Relaxed point defects in LuCo4Si2 (P42/mnm)

Each is one defect in a periodic cell, named by the atoms that it adds and removes. Nearby atoms may have rearranged, and its site needn't be the most stable one. Unless it was free, the lattice is the bulk crystal's, which may come from another functional.

One interstitial H atom (Co32HLu8Si16, net moment 43.5 μB), relaxed in r2SCAN with the lattice free:
57
Lattice="-6.9532 -6.9532 0 -6.9258 6.9258 0 6.9395 0.0137 -7.5417" pbc="T T T"
Si -5.427 -1.492 -7.54
Co -2.416 -0.609 -7.537
Co 0.643 2.45 -7.537
Co -1.024 -4.077 -5.661
Co 1.09 -2.799 -5.661
Si -1.954 -1.958 -5.661
Co 2.833 -1.056 -5.661
Co -4.098 -1.044 -5.661
Lu -6.934 0.015 -5.661
Lu 0.01 0.024 -5.661
Co -2.841 1.067 -5.661
Co 4.111 1.058 -5.661
Si -4.979 1.969 -5.661
Si 1.992 1.988 -5.661
H -2.652 2.686 -5.661
Co -1.033 2.875 -5.661
Co 1.078 4.132 -5.661
Si -1.935 5.013 -5.661
Lu -3.457 -3.462 -3.78
Co -7.565 -2.394 -3.773
Co -0.619 -2.395 -3.778
Si -5.427 -1.492 -3.782
Si 1.511 -1.477 -3.77
Co -9.346 -0.626 -3.771
Co -2.416 -0.609 -3.785
Co -4.525 0.646 -3.773
Co 2.429 0.653 -3.778
Si -8.429 1.51 -3.772
Si -1.464 1.498 -3.76
Co -6.293 2.427 -3.771
Co 0.643 2.45 -3.785
Lu -3.44 3.474 -3.739
Si -4.971 -4.966 -1.9
Co -7.971 -4.087 -1.893
Co -5.869 -2.818 -1.896
Si -8.893 -1.962 -1.881
Si -1.953 -1.948 -1.9
Co -11.041 -1.064 -1.885
Co -4.101 -1.05 -1.896
Lu -6.925 0.006 -1.897
Lu 0.015 0.019 -1.883
Co -9.772 1.039 -1.888
Co -2.832 1.052 -1.893
Si -4.957 1.974 -1.881
Co -7.958 2.853 -1.888
Co -5.855 4.122 -1.885
Si -8.442 -5.43 -0.009
Co -6.307 -4.513 -0.01
Lu -10.396 -3.476 -0.001
Lu -3.454 -3.465 -0.042
Co -7.558 -2.409 -0.003
Si -5.428 -1.491 -0.01
Co -2.407 -0.612 -0.01
Co -11.465 0.632 -0.008
Co -4.51 0.639 -0.003
Si -8.404 1.485 -0.021
Co -7.552 4.546 -0.008
